Relaxed crystal structures

Y2SnSb (Cmcm), relaxed in r2SCAN+rVV10:
{"group": "Cmcm", "cell": {"a": 4.454, "b": 23.763, "c": 4.305}, "sites": [["Y", "4c", 0, 0.0625, 0.25], ["Y", "4c", 0, 0.3164, 0.25], ["Sn", "4c", 0, 0.4536, 0.25], ["Sb", "4c", 0, 0.1879, 0.25]]}

ScZr2Sb (P42/mmc), relaxed in r2SCAN+rVV10:
{"group": "P4_2/mmc", "cell": {"a": 5.575, "c": 5.657}, "sites": [["Sc", "2e", 0, 0, 0.25], ["Zr", "4k", 0.2516, 0.5, 0.5], ["Sb", "2c", 0, 0.5, 0]]}

Zr3Sb (Pm-3n), relaxed in r2SCAN+rVV10:
{"group": "Pm-3n", "cell": {"a": 5.592}, "sites": [["Zr", "6c", 0.25, 0, 0.5], ["Sb", "2a", 0, 0, 0]]}

Zr3Sb (Cmcm), relaxed in r2SCAN+rVV10:
{"group": "Cmcm", "cell": {"a": 4.104, "b": 20.858, "c": 4.241}, "sites": [["Zr", "4c", 0, 0.1954, 0.25], ["Zr", "4c", 0, 0.5612, 0.25], ["Zr", "4c", 0, 0.9441, 0.25], ["Sb", "4c", 0, 0.3347, 0.25]]}

MgRu2Sb (Fm-3m), relaxed in r2SCAN+rVV10:
{"group": "Fm-3m", "cell": {"a": 6.233}, "sites": [["Mg", "4a", 0, 0, 0], ["Ru", "8c", 0.25, 0.25, 0.25], ["Sb", "4b", 0.5, 0.5, 0.5]]}

MgRh2Sb (Fm-3m), relaxed in r2SCAN+rVV10:
{"group": "Fm-3m", "cell": {"a": 6.288}, "sites": [["Mg", "4a", 0, 0, 0], ["Rh", "8c", 0.25, 0.25, 0.25], ["Sb", "4b", 0.5, 0.5, 0.5]]}

MgRh2Sb (Fm-3m), no spin, relaxed in r2SCAN+rVV10:
{"group": "Fm-3m", "cell": {"a": 6.282}, "sites": [["Mg", "4a", 0, 0, 0], ["Rh", "8c", 0.25, 0.25, 0.25], ["Sb", "4b", 0.5, 0.5, 0.5]]}

MgRu2Sb (Fm-3m), relaxed in PBEsol:
{"group": "Fm-3m", "cell": {"a": 6.23}, "sites": [["Mg", "4a", 0, 0, 0], ["Ru", "8c", 0.25, 0.25, 0.25], ["Sb", "4b", 0.5, 0.5, 0.5]]}

BaTl2Sb (P4mm), relaxed in r2SCAN+rVV10:
{"group": "P4mm", "cell": {"a": 4.725, "c": 6.129}, "sites": [["Ba", "1a", 0, 0, 0], ["Tl", "2c", 0.5, 0, 0.4632], ["Sb", "1b", 0.5, 0.5, 0.8177]]}

BaTl2Sb (P4/mmm), relaxed in r2SCAN+rVV10:
{"group": "P4/mmm", "cell": {"a": 4.955, "c": 5.29}, "sites": [["Ba", "1a", 0, 0, 0], ["Tl", "2e", 0, 0.5, 0.5], ["Sb", "1c", 0.5, 0.5, 0]]}

HgTl2Sb (P4/mmm), relaxed in r2SCAN+rVV10:
{"group": "P4/mmm", "cell": {"a": 4.571, "c": 5.29}, "sites": [["Hg", "1a", 0, 0, 0], ["Tl", "2e", 0, 0.5, 0.5], ["Sb", "1c", 0.5, 0.5, 0]]}
